Relaxed structures from a DFT study of the etch step *Mo + *O → MoO(g) (the Mo is an adatom, and takes O from the terrace) on Mo(110) with 0.9 O per nm² on its terrace

They can include metastable forms and reference structures, such as a clean host or a free molecule. Learned potentials proposed many of the starting structures, and made any amorphous part.

A slab (Mo65O), relaxed in r2SCAN+rVV10 with the first 32 atoms held:
66
Lattice="10.8912 0 0 -3.6304 10.2683 0 0 0 20" pbc="T T F"
Mo 0.908 1.284 6
Mo 3.63 1.284 6
Mo 6.353 1.284 6
Mo 9.076 1.284 6
Mo 0 3.851 6
Mo 2.723 3.851 6
Mo 5.446 3.851 6
Mo 8.168 3.851 6
Mo -0.908 6.418 6
Mo 1.815 6.418 6
Mo 4.538 6.418 6
Mo 7.261 6.418 6
Mo -1.815 8.985 6
Mo 0.908 8.985 6
Mo 3.63 8.985 6
Mo 6.353 8.985 6
Mo 0 0 8.223
Mo 2.723 0 8.223
Mo 5.446 0 8.223
Mo 8.168 0 8.223
Mo -0.908 2.567 8.223
Mo 1.815 2.567 8.223
Mo 4.538 2.567 8.223
Mo 7.261 2.567 8.223
Mo -1.815 5.134 8.223
Mo 0.908 5.134 8.223
Mo 3.63 5.134 8.223
Mo 6.353 5.134 8.223
Mo -2.723 7.701 8.223
Mo 0 7.701 8.223
Mo 2.723 7.701 8.223
Mo 5.446 7.701 8.223
Mo 6.357 1.273 10.437
Mo 2.703 3.825 10.424
Mo -0.896 6.418 10.437
Mo 4.538 6.418 10.425
Mo 6.371 9.012 10.424
Mo 0.912 1.281 10.454
Mo 3.642 1.276 10.459
Mo 9.065 1.289 10.467
Mo 5.45 3.84 10.468
Mo -0.009 3.858 10.467
Mo 8.16 3.857 10.466
Mo 1.807 6.407 10.451
Mo 7.272 6.417 10.469
Mo -1.804 8.977 10.459
Mo 0.916 8.979 10.461
Mo 3.637 8.996 10.451
Mo 8.134 0.038 12.601
Mo -0.814 2.5 12.578
Mo 4.559 2.547 12.581
Mo 1.83 2.568 12.571
Mo 3.601 5.112 12.603
Mo 0.861 5.153 12.601
Mo -2.696 7.688 12.581
Mo 0.01 7.69 12.597
Mo 5.456 7.736 12.603
Mo -3.626 10.254 12.571
Mo -0.891 10.256 12.589
Mo 1.829 10.262 12.597
Mo 7.269 2.58 12.661
Mo 9.067 5.122 12.661
Mo 2.744 7.686 12.682
Mo 6.241 5.214 12.769
O 7.67 4.204 13.821
Mo 4.447 6.48 14.402

A slab (Mo65O), relaxed in r2SCAN+rVV10 with the first 32 atoms held:
66
Lattice="10.8912 0 0 -3.6304 10.2683 0 0 0 20" pbc="T T F"
Mo 0.908 1.284 6
Mo 3.63 1.284 6
Mo 6.353 1.284 6
Mo 9.076 1.284 6
Mo 0 3.851 6
Mo 2.723 3.851 6
Mo 5.446 3.851 6
Mo 8.168 3.851 6
Mo -0.908 6.418 6
Mo 1.815 6.418 6
Mo 4.538 6.418 6
Mo 7.261 6.418 6
Mo -1.815 8.985 6
Mo 0.908 8.985 6
Mo 3.63 8.985 6
Mo 6.353 8.985 6
Mo 0 0 8.223
Mo 2.723 0 8.223
Mo 5.446 0 8.223
Mo 8.168 0 8.223
Mo -0.908 2.567 8.223
Mo 1.815 2.567 8.223
Mo 4.538 2.567 8.223
Mo 7.261 2.567 8.223
Mo -1.815 5.134 8.223
Mo 0.908 5.134 8.223
Mo 3.63 5.134 8.223
Mo 6.353 5.134 8.223
Mo -2.723 7.701 8.223
Mo 0 7.701 8.223
Mo 2.723 7.701 8.223
Mo 5.446 7.701 8.223
Mo 6.349 1.294 10.437
Mo 2.705 3.823 10.424
Mo -0.919 6.418 10.437
Mo 4.538 6.417 10.426
Mo 6.373 9.011 10.424
Mo 0.904 1.286 10.454
Mo 3.641 1.278 10.468
Mo 9.065 1.291 10.46
Mo 5.439 3.839 10.451
Mo -0.01 3.859 10.46
Mo 8.16 3.856 10.461
Mo 1.804 6.419 10.468
Mo 7.269 6.427 10.451
Mo -1.806 8.977 10.467
Mo 0.916 8.979 10.466
Mo 3.626 8.995 10.468
Mo 8.147 0.02 12.581
Mo 10.877 0 12.57
Mo 2.628 0.067 12.578
Mo 4.571 2.529 12.601
Mo 1.811 2.581 12.57
Mo 7.247 2.573 12.597
Mo 9.966 2.579 12.589
Mo 0.882 5.148 12.581
Mo 3.62 5.1 12.604
Mo 9.065 5.145 12.597
Mo -2.676 7.682 12.601
Mo 5.475 7.723 12.603
Mo 6.333 5.148 12.681
Mo 0.009 7.713 12.661
Mo 1.807 10.256 12.661
Mo 2.837 7.62 12.771
O 1.408 8.631 13.82
Mo 4.628 6.354 14.403

A slab (Mo65O), relaxed in r2SCAN+rVV10 with the first 32 atoms held:
66
Lattice="10.8912 0 0 -3.6304 10.2683 0 0 0 20" pbc="T T F"
Mo 0.908 1.284 6
Mo 3.63 1.284 6
Mo 6.353 1.284 6
Mo 9.076 1.284 6
Mo 0 3.851 6
Mo 2.723 3.851 6
Mo 5.446 3.851 6
Mo 8.168 3.851 6
Mo -0.908 6.418 6
Mo 1.815 6.418 6
Mo 4.538 6.418 6
Mo 7.261 6.418 6
Mo -1.815 8.985 6
Mo 0.908 8.985 6
Mo 3.63 8.985 6
Mo 6.353 8.985 6
Mo 0 0 8.223
Mo 2.723 0 8.223
Mo 5.446 0 8.223
Mo 8.168 0 8.223
Mo -0.908 2.567 8.223
Mo 1.815 2.567 8.223
Mo 4.538 2.567 8.223
Mo 7.261 2.567 8.223
Mo -1.815 5.134 8.223
Mo 0.908 5.134 8.223
Mo 3.63 5.134 8.223
Mo 6.353 5.134 8.223
Mo -2.723 7.701 8.223
Mo 0 7.701 8.223
Mo 2.723 7.701 8.223
Mo 5.446 7.701 8.223
Mo 3.634 1.281 10.443
Mo 9.082 1.268 10.441
Mo -0.025 3.817 10.433
Mo 5.437 3.86 10.45
Mo 1.816 6.408 10.434
Mo 4.544 6.427 10.449
Mo 7.252 6.423 10.433
Mo 3.651 9.017 10.418
Mo 0.91 1.272 10.467
Mo 6.347 1.294 10.455
Mo 8.164 3.846 10.461
Mo 2.711 3.852 10.473
Mo -0.905 6.404 10.476
Mo -1.803 8.969 10.46
Mo 0.913 8.989 10.453
Mo 6.368 8.978 10.457
Mo 8.186 0 12.547
Mo -0.001 0.021 12.586
Mo 5.426 0.015 12.599
Mo 1.932 2.494 12.586
Mo -0.873 2.564 12.633
Mo 4.546 2.574 12.61
Mo 7.242 2.557 12.56
Mo 6.334 5.129 12.595
Mo 8.978 5.184 12.618
Mo -2.701 7.692 12.603
Mo 2.749 7.729 12.574
Mo 5.484 7.678 12.597
Mo -0.886 10.227 12.604
Mo 0.896 5.137 12.75
Mo 3.629 5.124 12.691
Mo 0.026 7.699 12.684
O -0.611 4.176 13.793
Mo 1.99 6.44 14.404

A slab (Mo65O), relaxed in r2SCAN+rVV10 with the first 32 atoms held:
66
Lattice="10.8912 0 0 -3.6304 10.2683 0 0 0 22.5" pbc="T T F"
Mo 0.908 1.284 6
Mo 3.63 1.284 6
Mo 6.353 1.284 6
Mo 9.076 1.284 6
Mo 0 3.851 6
Mo 2.723 3.851 6
Mo 5.446 3.851 6
Mo 8.168 3.851 6
Mo -0.908 6.418 6
Mo 1.815 6.418 6
Mo 4.538 6.418 6
Mo 7.261 6.418 6
Mo -1.815 8.985 6
Mo 0.908 8.985 6
Mo 3.63 8.985 6
Mo 6.353 8.985 6
Mo 0 0 8.223
Mo 2.723 0 8.223
Mo 5.446 0 8.223
Mo 8.168 0 8.223
Mo -0.908 2.567 8.223
Mo 1.815 2.567 8.223
Mo 4.538 2.567 8.223
Mo 7.261 2.567 8.223
Mo -1.815 5.134 8.223
Mo 0.908 5.134 8.223
Mo 3.63 5.134 8.223
Mo 6.353 5.134 8.223
Mo -2.723 7.701 8.223
Mo 0 7.701 8.223
Mo 2.723 7.701 8.223
Mo 5.446 7.701 8.223
Mo 6.35 1.294 10.438
Mo 2.705 3.823 10.424
Mo -0.92 6.418 10.437
Mo 4.538 6.418 10.427
Mo 6.373 9.011 10.424
Mo 0.904 1.286 10.454
Mo 3.641 1.277 10.468
Mo 9.065 1.29 10.46
Mo 5.438 3.839 10.45
Mo -0.011 3.859 10.459
Mo 8.161 3.856 10.461
Mo 1.803 6.419 10.469
Mo 7.269 6.427 10.451
Mo -1.806 8.978 10.468
Mo 0.916 8.979 10.466
Mo 3.626 8.995 10.468
Mo 8.146 0.021 12.581
Mo 2.63 0.066 12.579
Mo 4.572 2.529 12.602
Mo 1.81 2.58 12.57
Mo 7.247 2.574 12.597
Mo 9.966 2.579 12.589
Mo 0.881 5.148 12.58
Mo 3.62 5.1 12.604
Mo 9.065 5.145 12.596
Mo -2.676 7.682 12.602
Mo 5.475 7.724 12.603
Mo 7.248 10.267 12.571
Mo 6.331 5.149 12.681
Mo 0.009 7.713 12.661
Mo 1.807 10.257 12.662
Mo 2.836 7.622 12.772
O 1.405 8.632 13.821
Mo 4.624 6.357 14.403

A molecule (MoO, net moment 4 μB), relaxed in r2SCAN+rVV10:
2
MoO
Mo 0.183 -0.805 0.19
O -0.183 0.805 -0.19

A slab (Mo65O), relaxed in r2SCAN+rVV10 with the first 32 atoms held:
66
Lattice="10.8912 0 0 -3.6304 10.2683 0 0 0 22.5" pbc="T T F"
Mo 0.908 1.284 6
Mo 3.63 1.284 6
Mo 6.353 1.284 6
Mo 9.076 1.284 6
Mo 0 3.851 6
Mo 2.723 3.851 6
Mo 5.446 3.851 6
Mo 8.168 3.851 6
Mo -0.908 6.418 6
Mo 1.815 6.418 6
Mo 4.538 6.418 6
Mo 7.261 6.418 6
Mo -1.815 8.985 6
Mo 0.908 8.985 6
Mo 3.63 8.985 6
Mo 6.353 8.985 6
Mo 0 0 8.223
Mo 2.723 0 8.223
Mo 5.446 0 8.223
Mo 8.168 0 8.223
Mo -0.908 2.567 8.223
Mo 1.815 2.567 8.223
Mo 4.538 2.567 8.223
Mo 7.261 2.567 8.223
Mo -1.815 5.134 8.223
Mo 0.908 5.134 8.223
Mo 3.63 5.134 8.223
Mo 6.353 5.134 8.223
Mo -2.723 7.701 8.223
Mo 0 7.701 8.223
Mo 2.723 7.701 8.223
Mo 5.446 7.701 8.223
Mo 0.872 1.262 10.422
Mo 3.636 1.265 10.436
Mo 2.722 3.847 10.434
Mo 1.814 6.428 10.448
Mo 4.553 6.444 10.43
Mo 7.266 6.42 10.447
Mo 0.911 8.986 10.449
Mo 6.348 1.293 10.465
Mo 9.06 1.294 10.452
Mo -0.004 3.841 10.478
Mo 8.167 3.844 10.467
Mo 5.447 3.862 10.458
Mo -0.902 6.415 10.458
Mo -1.81 8.978 10.455
Mo 3.625 8.997 10.463
Mo 6.349 8.986 10.462
Mo 10.888 0 12.55
Mo 5.443 0.017 12.601
Mo 8.175 0.035 12.593
Mo 1.862 2.481 12.565
Mo 7.297 2.574 12.603
Mo 3.617 5.132 12.613
Mo 6.335 5.117 12.622
Mo 8.991 5.197 12.578
Mo 0.007 7.659 12.597
Mo 2.691 7.715 12.601
Mo 5.421 7.685 12.561
Mo 8.155 7.71 12.596
Mo -0.88 10.256 12.586
Mo -0.865 2.63 12.7
Mo 4.527 2.57 12.697
Mo 0.861 5.166 12.703
O 0.66 3.49 13.969
Mo 2.766 3.78 14.402

A slab (Mo65O), relaxed in r2SCAN+rVV10 with the first 32 atoms held:
66
Lattice="10.8912 0 0 -3.6304 10.2683 0 0 0 22.5" pbc="T T F"
Mo 0.908 1.284 6
Mo 3.63 1.284 6
Mo 6.353 1.284 6
Mo 9.076 1.284 6
Mo 0 3.851 6
Mo 2.723 3.851 6
Mo 5.446 3.851 6
Mo 8.168 3.851 6
Mo -0.908 6.418 6
Mo 1.815 6.418 6
Mo 4.538 6.418 6
Mo 7.261 6.418 6
Mo -1.815 8.985 6
Mo 0.908 8.985 6
Mo 3.63 8.985 6
Mo 6.353 8.985 6
Mo 0 0 8.223
Mo 2.723 0 8.223
Mo 5.446 0 8.223
Mo 8.168 0 8.223
Mo -0.908 2.567 8.223
Mo 1.815 2.567 8.223
Mo 4.538 2.567 8.223
Mo 7.261 2.567 8.223
Mo -1.815 5.134 8.223
Mo 0.908 5.134 8.223
Mo 3.63 5.134 8.223
Mo 6.353 5.134 8.223
Mo -2.723 7.701 8.223
Mo 0 7.701 8.223
Mo 2.723 7.701 8.223
Mo 5.446 7.701 8.223
Mo 0.892 1.256 10.427
Mo 9.081 1.277 10.438
Mo -0.01 3.839 10.447
Mo 2.722 3.847 10.43
Mo 4.565 6.443 10.434
Mo 7.258 6.426 10.445
Mo 3.618 1.287 10.454
Mo 6.341 1.29 10.469
Mo 5.446 3.859 10.475
Mo 8.162 3.857 10.464
Mo -0.909 6.416 10.456
Mo 1.816 6.43 10.452
Mo -1.808 8.981 10.462
Mo 0.905 8.992 10.456
Mo 3.626 8.991 10.458
Mo 6.354 8.984 10.462
Mo 0.001 0.013 12.563
Mo 2.75 0.003 12.606
Mo 5.44 0.008 12.581
Mo 8.17 0.001 12.582
Mo 7.331 2.507 12.617
Mo 1.818 2.561 12.603
Mo 9.963 2.592 12.601
Mo -1.8 5.143 12.584
Mo 3.566 5.184 12.597
Mo -0.019 7.708 12.602
Mo 2.677 7.727 12.608
Mo 5.44 7.667 12.57
Mo 8.153 7.687 12.586
Mo 0.871 5.148 12.679
Mo 6.328 5.117 12.678
Mo 4.521 2.628 12.773
O 6.052 3.463 13.839
Mo 2.565 3.958 14.392

A slab (Mo65O), relaxed in r2SCAN+rVV10 with the first 32 atoms held:
66
Lattice="10.8912 0 0 -3.6304 10.2683 0 0 0 22.5" pbc="T T F"
Mo 0.908 1.284 6
Mo 3.63 1.284 6
Mo 6.353 1.284 6
Mo 9.076 1.284 6
Mo 0 3.851 6
Mo 2.723 3.851 6
Mo 5.446 3.851 6
Mo 8.168 3.851 6
Mo -0.908 6.418 6
Mo 1.815 6.418 6
Mo 4.538 6.418 6
Mo 7.261 6.418 6
Mo -1.815 8.985 6
Mo 0.908 8.985 6
Mo 3.63 8.985 6
Mo 6.353 8.985 6
Mo 0 0 8.223
Mo 2.723 0 8.223
Mo 5.446 0 8.223
Mo 8.168 0 8.223
Mo -0.908 2.567 8.223
Mo 1.815 2.567 8.223
Mo 4.538 2.567 8.223
Mo 7.261 2.567 8.223
Mo -1.815 5.134 8.223
Mo 0.908 5.134 8.223
Mo 3.63 5.134 8.223
Mo 6.353 5.134 8.223
Mo -2.723 7.701 8.223
Mo 0 7.701 8.223
Mo 2.723 7.701 8.223
Mo 5.446 7.701 8.223
Mo 3.619 1.255 10.419
Mo 5.423 3.867 10.439
Mo 7.284 6.438 10.419
Mo 0.903 1.289 10.464
Mo 6.344 1.277 10.45
Mo 9.073 1.286 10.456
Mo 2.724 3.842 10.453
Mo -0.005 3.855 10.453
Mo 8.172 3.862 10.451
Mo -0.899 6.416 10.456
Mo 1.834 6.404 10.464
Mo 4.546 6.419 10.453
Mo -1.812 8.982 10.461
Mo 0.912 8.978 10.456
Mo 3.625 8.988 10.453
Mo 6.346 8.987 10.464
Mo 2.731 0.009 12.571
Mo 8.163 0.022 12.595
Mo 4.536 2.54 12.614
Mo 1.81 2.561 12.58
Mo 7.255 2.571 12.62
Mo 9.96 2.566 12.595
Mo -1.805 5.114 12.606
Mo 0.9 5.131 12.586
Mo 6.379 5.146 12.613
Mo 0.001 7.7 12.585
Mo 2.723 7.71 12.585
Mo 5.45 7.709 12.58
Mo 8.163 7.69 12.571
Mo -3.627 10.266 12.588
Mo 1.838 10.265 12.606
Mo 3.594 5.16 12.832
Mo 5.416 3.873 14.527
O 3.915 4.931 14.748
